Relaxed structures from a DFT study of Cu substituting for Al at the Σ5 (310)[001] symmetric tilt grain boundary in CsCl-type RuAl

They can include metastable forms and reference structures, such as a clean host or a free molecule. Learned potentials proposed many of the starting structures, and made any amorphous part.

A periodic cell (Al77CuRu78), relaxed in r2SCAN with the first 24 atoms held:
156
Lattice="8.9491 0 0 0 9.4332 0 0 0 25.0331" pbc="T T T"
Ru 1.492 8.683 0.612
Ru 4.475 8.683 0.612
Ru 7.458 8.683 0.612
Al 0 4.099 0.861
Al 2.983 4.099 0.861
Al 5.966 4.099 0.861
Ru 1.492 5.923 1.692
Ru 4.475 5.923 1.692
Ru 7.458 5.923 1.692
Al 0 0.98 1.961
Al 2.983 0.98 1.961
Al 5.966 0.98 1.961
Al 0 8.631 23.527
Al 2.983 8.631 23.527
Al 5.966 8.631 23.527
Ru 1.492 3.82 23.87
Ru 4.475 3.82 23.87
Ru 7.458 3.82 23.87
Al 0 1.786 24.472
Al 2.983 1.786 24.472
Al 5.966 1.786 24.472
Ru 0 6.539 24.729
Ru 2.983 6.539 24.729
Ru 5.966 6.539 24.729
Ru 1.492 2.958 2.545
Ru 4.475 2.958 2.545
Ru 7.458 2.958 2.545
Al 0 7.748 2.635
Al 2.983 7.749 2.633
Al 5.966 7.749 2.633
Al 0 4.805 3.626
Al 2.983 4.804 3.625
Al 5.966 4.804 3.625
Ru 1.492 0.099 3.689
Ru 4.475 0.099 3.688
Ru 7.457 0.099 3.689
Al 0.001 2.027 4.54
Al 2.987 2.025 4.542
Al 5.964 2.025 4.542
Ru 1.493 6.713 4.49
Ru 4.475 6.712 4.488
Ru 7.456 6.713 4.49
Ru 1.494 3.864 5.493
Ru 4.475 3.865 5.495
Ru 7.457 3.863 5.494
Al 0.001 8.543 5.553
Al 2.984 8.545 5.553
Al 5.966 8.545 5.553
Ru 1.495 1.031 6.432
Ru 4.476 1.028 6.44
Ru 7.457 1.031 6.432
Al 0.001 5.787 6.369
Al 2.983 5.789 6.37
Al 5.968 5.789 6.371
Al 0.002 2.872 7.392
Al 2.987 2.869 7.4
Al 5.966 2.869 7.4
Ru 1.492 7.614 7.418
Ru 4.476 7.614 7.413
Ru 7.459 7.614 7.418
Ru 1.496 4.806 8.232
Ru 4.477 4.809 8.238
Ru 7.458 4.807 8.232
Al 0.002 0.112 8.299
Al 2.983 0.1 8.319
Al 5.97 0.1 8.319
Al 0.002 6.57 9.325
Al 2.989 6.594 9.297
Al 5.964 6.593 9.297
Ru 1.489 1.962 9.367
Ru 4.477 1.966 9.373
Ru 7.466 1.962 9.367
Al 0.002 3.921 9.998
Al 2.985 3.935 10.007
Al 5.969 3.935 10.007
Ru 1.472 8.444 10.165
Ru 7.483 8.444 10.163
Ru 4.477 8.464 10.201
Al 2.966 0.775 11.03
Al 5.989 0.774 11.03
Al 0.003 0.744 11.064
Ru 1.492 5.58 11.319
Ru 4.477 5.615 11.344
Ru 7.461 5.58 11.319
Al 2.936 7.625 11.948
Al 6.018 7.625 11.947
Ru 0.002 2.904 12.207
Ru 2.972 2.908 12.203
Ru 5.98 2.908 12.203
Cu 0.001 7.695 12.162
Ru 4.478 0.782 13.138
Ru 1.497 0.821 13.16
Ru 7.458 0.82 13.16
Al 0.002 5.409 13.35
Al 2.978 5.35 13.369
Al 5.976 5.351 13.368
Ru 1.484 3.547 14.2
Ru 4.476 3.534 14.197
Ru 7.468 3.547 14.2
Al 0.003 8.471 14.429
Al 2.985 8.481 14.464
Al 5.969 8.48 14.464
Ru 4.478 6.499 15.044
Ru 1.494 6.499 15.059
Ru 7.46 6.499 15.059
Al 0.002 1.71 15.158
Al 2.983 1.712 15.15
Al 5.971 1.712 15.15
Al 0.002 4.648 16.129
Al 2.988 4.647 16.129
Al 5.966 4.647 16.129
Ru 1.489 9.347 16.194
Ru 7.465 9.347 16.194
Ru 4.477 9.35 16.198
Ru 1.494 2.739 17.001
Ru 4.477 2.736 17
Ru 7.46 2.739 17.001
Al 0.002 7.421 17.045
Al 2.985 7.42 17.045
Al 5.968 7.42 17.045
Ru 1.494 5.575 18.001
Ru 4.477 5.576 18
Ru 7.459 5.575 18.001
Al 0.002 0.896 18.058
Al 2.982 0.894 18.056
Al 5.971 0.894 18.056
Al 0.001 3.654 18.885
Al 2.985 3.653 18.885
Al 5.966 3.653 18.885
Ru 1.492 8.403 18.941
Ru 4.476 8.404 18.94
Ru 7.459 8.403 18.941
Ru 1.492 1.819 19.922
Ru 4.475 1.818 19.921
Ru 7.458 1.819 19.922
Al 0.001 6.552 19.903
Al 2.984 6.552 19.903
Al 5.967 6.552 19.903
Ru 1.492 4.616 20.756
Ru 4.475 4.617 20.756
Ru 7.458 4.616 20.756
Al 0.001 9.327 20.814
Al 2.983 9.327 20.814
Al 5.967 9.327 20.814
Al 0.001 2.831 21.815
Al 2.984 2.831 21.814
Al 5.966 2.831 21.814
Ru 1.492 7.454 21.864
Ru 4.475 7.455 21.863
Ru 7.458 7.454 21.864
Al 0 5.492 22.53
Al 2.984 5.492 22.53
Al 5.966 5.492 22.53
Ru 1.492 0.956 22.697
Ru 4.475 0.956 22.697
Ru 7.458 0.956 22.697

A periodic cell (Al77CuRu78), relaxed in r2SCAN with the first 24 atoms held:
156
Lattice="8.9491 0 0 0 9.4332 0 0 0 25.0331" pbc="T T T"
Ru 1.492 8.683 0.612
Ru 4.475 8.683 0.612
Ru 7.458 8.683 0.612
Al 0 4.099 0.861
Al 2.983 4.099 0.861
Al 5.966 4.099 0.861
Ru 1.492 5.923 1.692
Ru 4.475 5.923 1.692
Ru 7.458 5.923 1.692
Al 0 0.98 1.961
Al 2.983 0.98 1.961
Al 5.966 0.98 1.961
Al 0 8.631 23.527
Al 2.983 8.631 23.527
Al 5.966 8.631 23.527
Ru 1.492 3.82 23.87
Ru 4.475 3.82 23.87
Ru 7.458 3.82 23.87
Al 0 1.786 24.472
Al 2.983 1.786 24.472
Al 5.966 1.786 24.472
Ru 0 6.539 24.729
Ru 2.983 6.539 24.729
Ru 5.966 6.539 24.729
Ru 1.492 2.961 2.547
Ru 4.475 2.961 2.547
Ru 7.458 2.961 2.547
Al 0 7.752 2.634
Al 2.983 7.752 2.635
Al 5.966 7.752 2.634
Al 0 4.813 3.624
Al 2.983 4.813 3.624
Al 5.966 4.813 3.624
Ru 1.492 0.106 3.689
Ru 4.475 0.106 3.689
Ru 7.458 0.106 3.689
Al 0.001 2.036 4.541
Al 2.985 2.036 4.542
Al 5.966 2.036 4.542
Ru 1.491 6.721 4.49
Ru 4.475 6.721 4.491
Ru 7.457 6.721 4.49
Ru 1.493 3.879 5.493
Ru 4.476 3.88 5.494
Ru 7.458 3.879 5.493
Al 0.001 8.559 5.553
Al 2.983 8.559 5.553
Al 5.967 8.559 5.553
Ru 1.493 1.05 6.435
Ru 4.476 1.049 6.437
Ru 7.459 1.05 6.435
Al 0.001 5.802 6.375
Al 2.984 5.802 6.376
Al 5.967 5.802 6.376
Al 0.002 2.9 7.395
Al 2.986 2.901 7.397
Al 5.967 2.902 7.397
Ru 1.491 7.633 7.417
Ru 4.476 7.634 7.416
Ru 7.46 7.633 7.417
Ru 1.493 4.837 8.247
Ru 4.477 4.839 8.25
Ru 7.461 4.837 8.248
Al 0.002 0.123 8.31
Al 2.98 0.124 8.31
Al 5.973 0.124 8.31
Al 0.002 6.622 9.32
Al 2.98 6.623 9.308
Al 5.973 6.622 9.308
Ru 1.494 1.998 9.355
Ru 4.477 1.999 9.358
Ru 7.461 1.998 9.355
Al 0.003 3.96 10.02
Al 2.984 3.964 10.024
Al 5.97 3.964 10.024
Ru 1.487 8.49 10.2
Ru 4.477 8.495 10.183
Ru 7.468 8.49 10.2
Al 0.003 0.822 11.018
Al 2.985 0.815 11.013
Al 5.971 0.815 11.013
Ru 1.488 5.634 11.354
Ru 4.477 5.64 11.354
Ru 7.466 5.635 11.355
Al 2.989 7.666 11.964
Al 5.965 7.666 11.964
Al 0.003 7.713 12.059
Ru 0 2.918 12.22
Ru 2.989 2.907 12.218
Ru 5.962 2.906 12.218
Ru 4.478 0.748 13.13
Ru 1.507 0.776 13.115
Ru 7.448 0.776 13.115
Al 0.003 5.34 13.383
Al 2.974 5.342 13.382
Al 5.979 5.342 13.382
Ru 1.494 3.505 14.226
Ru 4.476 3.511 14.218
Ru 7.458 3.505 14.226
Cu 0.002 8.429 14.333
Al 2.948 8.453 14.479
Al 6.006 8.453 14.479
Ru 4.477 6.483 15.047
Al 0.002 1.637 15.11
Al 2.981 1.667 15.147
Al 5.972 1.667 15.147
Ru 1.483 6.464 15.072
Ru 7.471 6.463 15.071
Al 0.002 4.612 16.144
Al 2.989 4.625 16.137
Al 5.964 4.625 16.137
Ru 1.465 9.317 16.211
Ru 4.477 9.32 16.193
Ru 7.488 9.317 16.212
Ru 1.492 2.699 16.996
Ru 4.477 2.709 16.995
Ru 7.462 2.698 16.997
Al 0.002 7.384 17.031
Al 2.985 7.394 17.048
Al 5.968 7.394 17.048
Ru 1.494 5.548 18.002
Ru 7.458 5.548 18.002
Ru 4.476 5.554 18.003
Al 0.002 0.88 18.079
Al 2.985 0.87 18.054
Al 5.967 0.871 18.055
Al 0.001 3.63 18.884
Al 2.985 3.63 18.882
Al 5.966 3.63 18.882
Ru 1.492 8.386 18.936
Ru 4.475 8.384 18.941
Ru 7.458 8.386 18.936
Ru 1.496 1.805 19.927
Ru 4.475 1.802 19.922
Ru 7.454 1.805 19.926
Al 0 6.536 19.903
Al 2.983 6.538 19.904
Al 5.968 6.538 19.904
Ru 1.492 4.604 20.755
Ru 4.475 4.606 20.755
Ru 7.457 4.604 20.755
Al 0 9.314 20.813
Al 2.984 9.313 20.813
Al 5.966 9.313 20.813
Al 0 2.824 21.814
Al 2.986 2.825 21.815
Al 5.964 2.825 21.815
Ru 1.491 7.448 21.862
Ru 4.475 7.447 21.866
Ru 7.459 7.448 21.862
Al 0 5.486 22.529
Al 2.983 5.486 22.529
Al 5.967 5.486 22.529
Ru 1.492 0.952 22.697
Ru 4.475 0.952 22.698
Ru 7.458 0.952 22.697

A periodic cell (Al77CuRu78), relaxed in r2SCAN with the first 24 atoms held:
156
Lattice="8.9491 0 0 0 9.4332 0 0 0 25.0331" pbc="T T T"
Ru 1.492 8.683 0.612
Ru 4.475 8.683 0.612
Ru 7.458 8.683 0.612
Al 0 4.099 0.861
Al 2.983 4.099 0.861
Al 5.966 4.099 0.861
Ru 1.492 5.923 1.692
Ru 4.475 5.923 1.692
Ru 7.458 5.923 1.692
Al 0 0.98 1.961
Al 2.983 0.98 1.961
Al 5.966 0.98 1.961
Al 0 8.631 23.527
Al 2.983 8.631 23.527
Al 5.966 8.631 23.527
Ru 1.492 3.82 23.87
Ru 4.475 3.82 23.87
Ru 7.458 3.82 23.87
Al 0 1.786 24.472
Al 2.983 1.786 24.472
Al 5.966 1.786 24.472
Ru 0 6.539 24.729
Ru 2.983 6.539 24.729
Ru 5.966 6.539 24.729
Ru 1.492 2.957 2.54
Ru 4.475 2.958 2.543
Ru 7.457 2.957 2.54
Al 2.983 7.75 2.632
Al 5.966 7.75 2.632
Al 0 7.75 2.632
Al 0 4.806 3.62
Al 2.983 4.807 3.62
Al 5.966 4.807 3.62
Ru 1.492 0.101 3.686
Ru 4.475 0.101 3.686
Ru 7.457 0.101 3.686
Al 0.001 2.028 4.537
Al 2.985 2.027 4.538
Al 5.966 2.027 4.538
Ru 1.49 6.714 4.486
Ru 4.475 6.714 4.485
Ru 7.459 6.714 4.486
Ru 1.492 3.868 5.484
Ru 4.475 3.87 5.487
Ru 7.458 3.868 5.484
Al 0 8.549 5.548
Al 2.985 8.549 5.548
Al 5.965 8.549 5.548
Ru 1.493 1.036 6.429
Ru 4.476 1.035 6.431
Ru 7.459 1.036 6.43
Al 0.001 5.789 6.369
Al 2.983 5.792 6.366
Al 5.968 5.792 6.366
Al 0.002 2.885 7.386
Al 2.986 2.882 7.386
Al 5.967 2.882 7.386
Ru 1.493 7.622 7.407
Ru 4.476 7.617 7.412
Ru 7.458 7.622 7.408
Ru 1.499 4.815 8.23
Ru 4.477 4.82 8.234
Ru 7.455 4.815 8.23
Al 0.002 0.11 8.306
Al 2.983 0.105 8.306
Al 5.97 0.105 8.305
Ru 1.499 1.975 9.348
Ru 4.477 1.972 9.348
Ru 7.456 1.975 9.348
Al 0.002 6.6 9.28
Al 2.983 6.602 9.297
Al 5.969 6.602 9.297
Al 0.003 3.918 10.001
Al 2.994 3.937 10.003
Al 5.96 3.937 10.003
Ru 1.488 8.48 10.192
Ru 4.477 8.476 10.188
Ru 7.466 8.48 10.192
Al 0.003 0.814 11.033
Al 2.986 0.805 11.025
Al 5.968 0.805 11.025
Ru 1.487 5.585 11.271
Ru 7.467 5.585 11.27
Ru 4.477 5.592 11.373
Al 2.975 7.622 11.942
Al 5.978 7.622 11.942
Al 0.002 7.577 11.963
Ru 2.95 2.923 12.214
Ru 6.002 2.923 12.214
Ru 0.002 2.927 12.262
Ru 1.5 0.761 13.146
Ru 4.478 0.793 13.138
Ru 7.456 0.76 13.146
Cu 0.002 5.468 13.326
Al 2.91 5.352 13.374
Al 6.045 5.352 13.374
Ru 1.448 3.538 14.227
Ru 4.476 3.549 14.19
Ru 7.504 3.538 14.228
Al 0.003 8.439 14.476
Al 2.977 8.447 14.467
Al 5.977 8.447 14.468
Ru 4.477 6.474 15.033
Al 2.987 1.707 15.134
Al 5.967 1.707 15.134
Ru 1.485 6.476 15.125
Ru 7.469 6.477 15.125
Al 0.002 1.674 15.157
Al 2.994 4.636 16.145
Al 5.96 4.636 16.145
Al 0.002 4.638 16.15
Ru 1.499 9.337 16.204
Ru 4.477 9.342 16.187
Ru 7.456 9.337 16.204
Ru 1.496 2.723 16.999
Ru 4.477 2.725 16.997
Ru 7.458 2.723 16.999
Al 0.002 7.418 17.077
Al 2.997 7.413 17.054
Al 5.956 7.413 17.054
Ru 1.499 5.568 18.018
Ru 4.477 5.567 18.011
Ru 7.454 5.568 18.018
Al 0.002 0.887 18.063
Al 2.989 0.885 18.059
Al 5.964 0.885 18.06
Al 0.001 3.643 18.887
Al 2.985 3.642 18.887
Al 5.967 3.642 18.887
Ru 4.476 8.397 18.946
Ru 1.495 8.4 18.951
Ru 7.456 8.4 18.951
Ru 1.493 1.814 19.923
Ru 4.475 1.814 19.923
Ru 7.458 1.814 19.923
Al 0.001 6.549 19.911
Al 5.966 6.55 19.912
Al 2.985 6.55 19.912
Ru 1.492 4.612 20.759
Ru 4.475 4.612 20.758
Ru 7.457 4.612 20.759
Al 0 9.323 20.818
Al 2.985 9.324 20.819
Al 5.965 9.324 20.818
Al 0 2.828 21.815
Al 2.984 2.828 21.816
Al 5.966 2.828 21.816
Ru 1.492 7.451 21.869
Ru 4.475 7.452 21.869
Ru 7.458 7.451 21.869
Al 0 5.488 22.532
Al 2.984 5.489 22.532
Al 5.966 5.489 22.532
Ru 1.492 0.955 22.699
Ru 4.475 0.955 22.699
Ru 7.458 0.955 22.699

A periodic cell (Al77CuRu78), relaxed in r2SCAN with the first 24 atoms held:
156
Lattice="8.9491 0 0 0 9.4332 0 0 0 25.0331" pbc="T T T"
Ru 1.492 8.683 0.612
Ru 4.475 8.683 0.612
Ru 7.458 8.683 0.612
Al 0 4.099 0.861
Al 2.983 4.099 0.861
Al 5.966 4.099 0.861
Ru 1.492 5.923 1.692
Ru 4.475 5.923 1.692
Ru 7.458 5.923 1.692
Al 0 0.98 1.961
Al 2.983 0.98 1.961
Al 5.966 0.98 1.961
Al 0 8.631 23.527
Al 2.983 8.631 23.527
Al 5.966 8.631 23.527
Ru 1.492 3.82 23.87
Ru 4.475 3.82 23.87
Ru 7.458 3.82 23.87
Al 0 1.786 24.472
Al 2.983 1.786 24.472
Al 5.966 1.786 24.472
Ru 0 6.539 24.729
Ru 2.983 6.539 24.729
Ru 5.966 6.539 24.729
Ru 1.492 2.958 2.542
Ru 4.475 2.958 2.54
Ru 7.458 2.958 2.542
Al 0 7.749 2.636
Al 2.982 7.749 2.634
Al 5.967 7.749 2.634
Al 0 4.81 3.62
Al 2.984 4.807 3.62
Al 5.966 4.807 3.62
Ru 1.492 0.102 3.688
Ru 4.475 0.1 3.686
Ru 7.457 0.102 3.687
Al 0.001 2.03 4.535
Al 2.985 2.031 4.534
Al 5.966 2.031 4.534
Ru 1.494 6.712 4.491
Ru 4.475 6.712 4.49
Ru 7.455 6.712 4.492
Ru 1.493 3.869 5.485
Ru 4.475 3.87 5.485
Ru 7.458 3.869 5.485
Al 0 8.544 5.544
Al 2.982 8.545 5.547
Al 5.968 8.545 5.547
Ru 1.494 1.038 6.424
Ru 4.476 1.037 6.422
Ru 7.458 1.037 6.424
Al 0.001 5.784 6.375
Al 2.981 5.783 6.377
Al 5.97 5.783 6.377
Al 0.002 2.884 7.379
Al 2.993 2.885 7.383
Al 5.959 2.885 7.383
Ru 1.492 7.612 7.41
Ru 4.476 7.615 7.404
Ru 7.459 7.612 7.411
Ru 1.49 4.799 8.25
Ru 4.477 4.813 8.244
Al 0.002 0.118 8.29
Al 2.996 0.113 8.288
Al 5.957 0.114 8.288
Ru 7.464 4.799 8.25
Ru 1.485 1.962 9.333
Ru 7.469 1.962 9.332
Al 0.002 6.577 9.296
Al 2.993 6.593 9.295
Al 5.959 6.593 9.295
Ru 4.477 1.972 9.354
Al 2.982 3.928 10.015
Al 5.972 3.928 10.015
Al 0.003 3.907 10.059
Ru 1.494 8.468 10.125
Ru 7.46 8.468 10.125
Ru 4.477 8.489 10.178
Cu 0.002 0.817 11.025
Al 2.951 0.803 11.02
Al 6.005 0.803 11.019
Ru 1.494 5.626 11.337
Ru 4.476 5.611 11.339
Ru 7.46 5.626 11.338
Al 0.003 7.717 11.925
Al 2.977 7.652 11.933
Al 5.976 7.652 11.933
Ru 2.954 2.91 12.221
Ru 5.996 2.91 12.221
Ru 0.003 2.87 12.299
Ru 4.478 0.749 13.12
Ru 1.461 0.789 13.151
Ru 7.495 0.79 13.151
Al 0.003 5.371 13.369
Al 2.987 5.355 13.375
Al 5.965 5.355 13.375
Ru 1.492 3.542 14.238
Ru 4.476 3.525 14.208
Ru 7.461 3.542 14.237
Al 0.003 8.456 14.478
Al 2.986 8.464 14.466
Al 5.968 8.464 14.465
Al 2.989 1.693 15.144
Al 5.965 1.693 15.144
Ru 1.498 6.486 15.066
Ru 4.477 6.485 15.071
Ru 7.456 6.486 15.065
Al 0.002 1.699 15.179
Al 2.993 4.641 16.149
Al 5.96 4.641 16.148
Al 0.002 4.647 16.155
Ru 1.498 9.342 16.2
Ru 4.477 9.338 16.199
Ru 7.456 9.342 16.2
Ru 1.498 2.731 17.01
Ru 4.477 2.725 17.004
Ru 7.456 2.731 17.01
Al 0.002 7.414 17.056
Al 2.985 7.413 17.056
Al 5.968 7.413 17.056
Ru 1.495 5.571 18.015
Ru 4.476 5.571 18.015
Ru 7.458 5.571 18.014
Al 0.002 0.889 18.063
Al 2.985 0.889 18.064
Al 5.967 0.889 18.064
Al 0.001 3.646 18.89
Al 2.986 3.645 18.892
Al 5.965 3.646 18.892
Ru 1.492 8.399 18.946
Ru 4.475 8.399 18.946
Ru 7.459 8.399 18.946
Ru 1.492 1.815 19.927
Ru 4.475 1.813 19.928
Ru 7.459 1.815 19.927
Al 0.001 6.55 19.911
Al 2.984 6.551 19.913
Al 5.967 6.551 19.913
Ru 1.492 4.613 20.761
Ru 4.475 4.613 20.762
Ru 7.458 4.613 20.761
Al 0.001 9.323 20.818
Al 2.983 9.323 20.818
Al 5.967 9.323 20.818
Al 0 2.829 21.818
Al 2.983 2.829 21.817
Al 5.967 2.829 21.817
Ru 1.492 7.452 21.87
Ru 4.475 7.452 21.869
Ru 7.458 7.452 21.87
Al 0 5.49 22.532
Al 2.983 5.49 22.532
Al 5.966 5.49 22.533
Ru 1.492 0.954 22.7
Ru 4.475 0.955 22.699
Ru 7.458 0.954 22.7

A periodic cell (Al77CuRu78), relaxed in r2SCAN with the first 24 atoms held:
156
Lattice="8.9491 0 0 0 9.4332 0 0 0 25.0331" pbc="T T T"
Ru 1.492 8.683 0.612
Ru 4.475 8.683 0.612
Ru 7.458 8.683 0.612
Al 0 4.099 0.861
Al 2.983 4.099 0.861
Al 5.966 4.099 0.861
Ru 1.492 5.923 1.692
Ru 4.475 5.923 1.692
Ru 7.458 5.923 1.692
Al 0 0.98 1.961
Al 2.983 0.98 1.961
Al 5.966 0.98 1.961
Al 0 8.631 23.527
Al 2.983 8.631 23.527
Al 5.966 8.631 23.527
Ru 1.492 3.82 23.87
Ru 4.475 3.82 23.87
Ru 7.458 3.82 23.87
Al 0 1.786 24.472
Al 2.983 1.786 24.472
Al 5.966 1.786 24.472
Ru 0 6.539 24.729
Ru 2.983 6.539 24.729
Ru 5.966 6.539 24.729
Ru 1.492 2.961 2.546
Ru 4.475 2.962 2.546
Ru 7.458 2.961 2.546
Al 0 7.751 2.634
Al 2.983 7.751 2.634
Al 5.966 7.751 2.634
Al 0.001 4.813 3.623
Al 2.983 4.813 3.624
Al 5.967 4.813 3.624
Ru 1.492 0.106 3.688
Ru 4.475 0.106 3.688
Ru 7.458 0.106 3.688
Al 0.001 2.038 4.539
Al 2.984 2.038 4.539
Al 5.967 2.038 4.539
Ru 1.491 6.721 4.49
Ru 4.475 6.721 4.49
Ru 7.458 6.721 4.49
Ru 1.492 3.881 5.492
Ru 4.476 3.881 5.492
Ru 7.459 3.881 5.493
Al 0.001 8.559 5.551
Al 2.984 8.559 5.55
Al 5.966 8.559 5.55
Ru 1.493 1.052 6.431
Ru 4.476 1.052 6.43
Ru 7.459 1.052 6.431
Al 0.001 5.801 6.377
Al 2.983 5.8 6.378
Al 5.968 5.8 6.378
Al 0.002 2.904 7.395
Al 2.984 2.906 7.392
Al 5.969 2.906 7.392
Ru 1.493 7.634 7.413
Ru 4.476 7.633 7.412
Ru 7.459 7.634 7.413
Al 0.002 0.128 8.301
Al 2.984 0.127 8.299
Al 5.969 0.127 8.299
Ru 1.491 4.836 8.254
Ru 4.477 4.839 8.254
Ru 7.463 4.836 8.254
Ru 1.498 2.003 9.35
Ru 4.478 2.001 9.341
Ru 7.457 2.003 9.35
Al 0.002 6.625 9.309
Al 2.982 6.621 9.307
Al 5.971 6.621 9.307
Al 0.003 3.953 10.042
Al 2.986 3.963 10.031
Al 5.968 3.963 10.031
Ru 1.494 8.5 10.181
Ru 4.477 8.49 10.179
Ru 7.46 8.499 10.181
Al 0.003 0.831 10.995
Al 2.994 0.821 10.995
Al 5.961 0.821 10.995
Ru 1.488 5.644 11.352
Ru 4.477 5.643 11.363
Ru 7.465 5.644 11.353
Al 0.002 7.702 11.985
Al 2.977 7.688 11.97
Al 5.978 7.688 11.97
Ru 2.938 2.896 12.224
Ru 6.011 2.896 12.224
Ru 0.001 2.895 12.259
Ru 1.505 0.658 13.08
Ru 4.478 0.731 13.111
Ru 7.451 0.657 13.079
Al 0.003 5.331 13.38
Al 2.974 5.336 13.374
Al 5.979 5.336 13.374
Ru 4.476 3.511 14.197
Ru 7.453 3.507 14.249
Ru 1.499 3.508 14.251
Al 2.979 8.442 14.492
Al 5.975 8.442 14.492
Al 0.002 8.478 14.51
Cu 0.002 1.635 15.077
Al 2.996 1.661 15.12
Al 5.957 1.662 15.12
Ru 1.492 6.471 15.065
Ru 4.477 6.467 15.051
Ru 7.462 6.47 15.064
Al 0.002 4.637 16.145
Al 2.997 4.621 16.145
Al 5.956 4.621 16.144
Ru 1.498 9.338 16.234
Ru 4.477 9.314 16.21
Ru 7.455 9.337 16.235
Ru 1.474 2.685 16.947
Ru 7.479 2.684 16.947
Ru 4.477 2.706 16.999
Al 0.002 7.389 17.064
Al 2.985 7.386 17.057
Al 5.967 7.386 17.057
Ru 1.496 5.542 18.009
Ru 7.456 5.542 18.008
Ru 4.476 5.55 18.011
Al 0.002 0.871 18.089
Al 2.993 0.881 18.074
Al 5.96 0.882 18.074
Al 0.001 3.62 18.87
Al 2.979 3.623 18.874
Al 5.972 3.623 18.874
Ru 1.498 8.379 18.945
Ru 4.475 8.382 18.95
Ru 7.452 8.379 18.945
Ru 1.496 1.806 19.928
Ru 4.475 1.808 19.93
Ru 7.455 1.805 19.928
Al 0.001 6.537 19.906
Al 2.984 6.535 19.911
Al 5.966 6.535 19.911
Ru 1.49 4.601 20.754
Ru 4.475 4.6 20.754
Ru 7.459 4.601 20.754
Al 0 9.312 20.816
Al 2.985 9.312 20.819
Al 5.965 9.313 20.819
Al 0 2.824 21.817
Al 2.984 2.826 21.82
Al 5.966 2.825 21.82
Ru 1.491 7.447 21.866
Ru 4.475 7.445 21.87
Ru 7.458 7.447 21.866
Al 0 5.486 22.529
Al 2.983 5.484 22.528
Al 5.967 5.484 22.528
Ru 1.492 0.952 22.697
Ru 4.475 0.952 22.7
Ru 7.458 0.952 22.697
